Relaxed surfaces of BaSi2 (Pnma)

Miller indices refer to the conventional cell with roughly a = 9.0 Å, b = 6.8 Å, c = 11.6 Å. A slab's termination, or an adsorbate's site, needn't be the most stable one. Unless it was free, the lattice is the bulk crystal's, which may come from another functional.

A (001) slab (8 Ba and 16 Si atoms), relaxed in r2SCAN:
24
Lattice="6.76 0 0 0 9.0207 0 0 0 26.0617" pbc="T T F"
Ba 5.07 8.717 8.087
Si 0.501 6.281 8.401
Si 2.879 6.281 8.401
Si 1.69 8.284 8.985
Ba 1.69 3.295 9.223
Si 5.07 2.623 9.718
Si 1.69 6.414 10.498
Si 5.07 0.732 11.236
Ba 5.07 5.901 11.21
Si 3.882 2.731 11.792
Si 6.258 2.731 11.792
Ba 1.69 0.131 12.357
Ba 1.69 4.641 13.705
Si 3.882 7.241 14.269
Si 6.258 7.241 14.269
Si 5.07 5.242 14.826
Ba 5.07 1.39 14.852
Si 1.69 1.903 15.564
Si 5.07 7.133 16.344
Ba 1.69 7.805 16.839
Si 1.69 3.773 17.077
Si 0.501 1.771 17.66
Si 2.879 1.771 17.66
Ba 5.07 4.207 17.975

A (210) slab (24 Ba and 48 Si atoms), relaxed in r2SCAN:
72
Lattice="11.6023 0 0 0 16.2532 0 0 0 27.3374" pbc="T T F"
Si 1.946 4.592 7.972
Si 3.855 12.718 7.972
Si 11.463 5.488 8.556
Si 5.941 13.614 8.556
Ba 1.981 1.409 8.901
Ba 3.82 9.535 8.901
Si 1.877 6.624 9.226
Si 3.924 14.75 9.226
Si 10.356 0.623 9.632
Si 7.047 8.75 9.632
Ba 4.666 4.85 9.795
Ba 1.135 12.977 9.795
Si 1.262 4.564 10.32
Si 4.539 12.691 10.32
Ba 10.526 8.034 10.492
Ba 6.877 16.16 10.492
Si 7.478 6.672 10.683
Si 9.926 14.799 10.683
Ba 9.603 3.847 10.879
Ba 7.8 11.973 10.879
Si 5.463 7.81 11.242
Si 0.338 15.937 11.242
Si 4.153 2.013 11.524
Si 1.648 10.14 11.524
Si 9.908 0.568 12.005
Si 7.496 8.695 12.005
Si 6.308 2.893 12.181
Si 11.096 11.02 12.181
Ba 2.334 6.798 12.628
Ba 3.467 14.925 12.628
Si 4.292 3.912 12.989
Si 1.51 12.039 12.989
Ba 1.202 2.253 13.414
Ba 4.599 10.38 13.414
Si 10.728 6.386 13.573
Si 6.676 14.513 13.573
Si 4.927 1.741 13.765
Si 0.875 9.867 13.765
Ba 7.003 5.873 13.924
Ba 10.4 14 13.924
Si 10.093 4.215 14.349
Si 7.311 12.341 14.349
Ba 8.135 1.328 14.71
Ba 9.268 9.455 14.71
Si 0.507 5.233 15.157
Si 5.294 13.36 15.157
Si 4.107 7.558 15.332
Si 1.694 15.685 15.332
Si 9.954 6.113 15.813
Si 7.449 14.24 15.813
Si 11.264 0.316 16.095
Si 6.139 8.443 16.095
Ba 3.802 4.28 16.459
Ba 1.999 12.406 16.459
Si 1.676 1.454 16.654
Si 4.125 9.581 16.654
Ba 4.725 0.093 16.845
Ba 1.076 8.219 16.845
Si 7.063 3.562 17.018
Si 10.34 11.689 17.018
Ba 10.468 3.276 17.542
Ba 6.936 11.403 17.542
Si 4.555 7.504 17.705
Si 1.246 15.63 17.705
Si 7.678 1.503 18.111
Si 9.726 9.629 18.111
Ba 7.782 6.718 18.436
Ba 9.622 14.845 18.436
Si 5.662 2.639 18.781
Si 0.14 10.765 18.781
Si 7.747 3.535 19.365
Si 9.656 11.661 19.365

A (100) slab (16 Ba and 32 Si atoms), relaxed in r2SCAN:
48
Lattice="6.76 0 0 0 11.6023 0 0 0 34.0991" pbc="T T F"
Ba 5.07 8.021 8.117
Si 5.07 4.806 8.834
Si 1.69 0.34 9.651
Si 0.492 9.878 9.656
Si 2.888 9.878 9.656
Ba 5.07 1.296 9.776
Si 3.85 4.222 10.806
Si 6.29 4.222 10.806
Si 5.07 6.238 10.818
Ba 1.69 6.875 11.241
Si 1.69 10.509 11.643
Ba 5.07 9.361 12.397
Ba 1.69 2.226 12.56
Si 5.07 1.034 13.297
Ba 5.07 4.695 13.967
Si 0.495 7.487 14.342
Si 2.885 7.487 14.342
Si 1.69 5.422 14.372
Si 5.07 11.205 15.234
Si 3.872 1.671 15.265
Si 6.268 1.671 15.265
Ba 1.69 10.494 15.635
Si 1.69 6.843 16.318
Ba 5.07 8.045 16.938
Ba 1.69 3.557 17.161
Si 5.07 4.759 17.781
Ba 5.07 1.108 18.464
Si 0.492 9.931 18.834
Si 2.888 9.931 18.834
Si 1.69 0.397 18.865
Si 5.07 6.18 19.728
Si 3.875 4.115 19.757
Si 6.265 4.115 19.757
Ba 1.69 6.908 20.132
Si 1.69 10.569 20.802
Ba 5.07 9.376 21.539
Ba 1.69 2.241 21.702
Si 5.07 1.094 22.456
Ba 5.07 4.728 22.858
Si 1.69 5.365 23.281
Si 0.47 7.381 23.293
Si 2.91 7.381 23.293
Ba 1.69 10.306 24.323
Si 3.872 1.725 24.444
Si 6.268 1.725 24.444
Si 5.07 11.263 24.448
Si 1.69 6.796 25.265
Ba 1.69 3.581 25.982

A (010) slab (16 Ba and 32 Si atoms), relaxed in r2SCAN:
48
Lattice="9.0207 0 0 0 11.6023 0 0 0 28.3294" pbc="T T F"
Si 1.671 1.576 7.921
Si 6.182 4.225 7.921
Si 3.643 0.923 9.075
Ba 7.588 1.449 9.055
Ba 3.078 4.352 9.055
Si 8.154 4.879 9.075
Si 6.173 6.279 9.121
Si 1.662 11.125 9.121
Ba 0.003 8.052 9.348
Ba 4.513 9.351 9.348
Si 1.711 1.552 10.37
Si 6.222 4.249 10.37
Si 2.665 7.354 11.185
Si 7.175 10.049 11.185
Si 7.198 0.429 12.464
Ba 4.356 2.227 12.45
Ba 8.866 3.574 12.45
Si 2.688 5.372 12.464
Si 0.758 6.833 12.544
Ba 5.934 6.89 12.506
Ba 1.424 10.514 12.506
Si 5.268 10.57 12.544
Si 2.801 7.49 13.578
Si 7.311 9.913 13.578
Si 1.71 1.689 14.751
Si 6.22 4.112 14.751
Si 3.752 1.032 15.785
Ba 7.597 1.088 15.824
Ba 3.087 4.713 15.824
Si 8.263 4.769 15.785
Si 6.333 6.23 15.865
Ba 0.155 8.028 15.879
Ba 4.665 9.375 15.879
Si 1.823 11.174 15.865
Si 1.846 1.553 17.145
Si 6.356 4.248 17.145
Si 2.799 7.353 17.96
Si 7.309 10.05 17.96
Ba 4.507 2.251 18.981
Ba 9.018 3.55 18.981
Si 7.358 0.478 19.209
Si 2.848 5.323 19.209
Si 0.867 6.724 19.255
Ba 5.943 7.25 19.275
Ba 1.432 10.153 19.275
Si 5.377 10.68 19.255
Si 2.839 7.377 20.409
Si 7.349 10.026 20.409
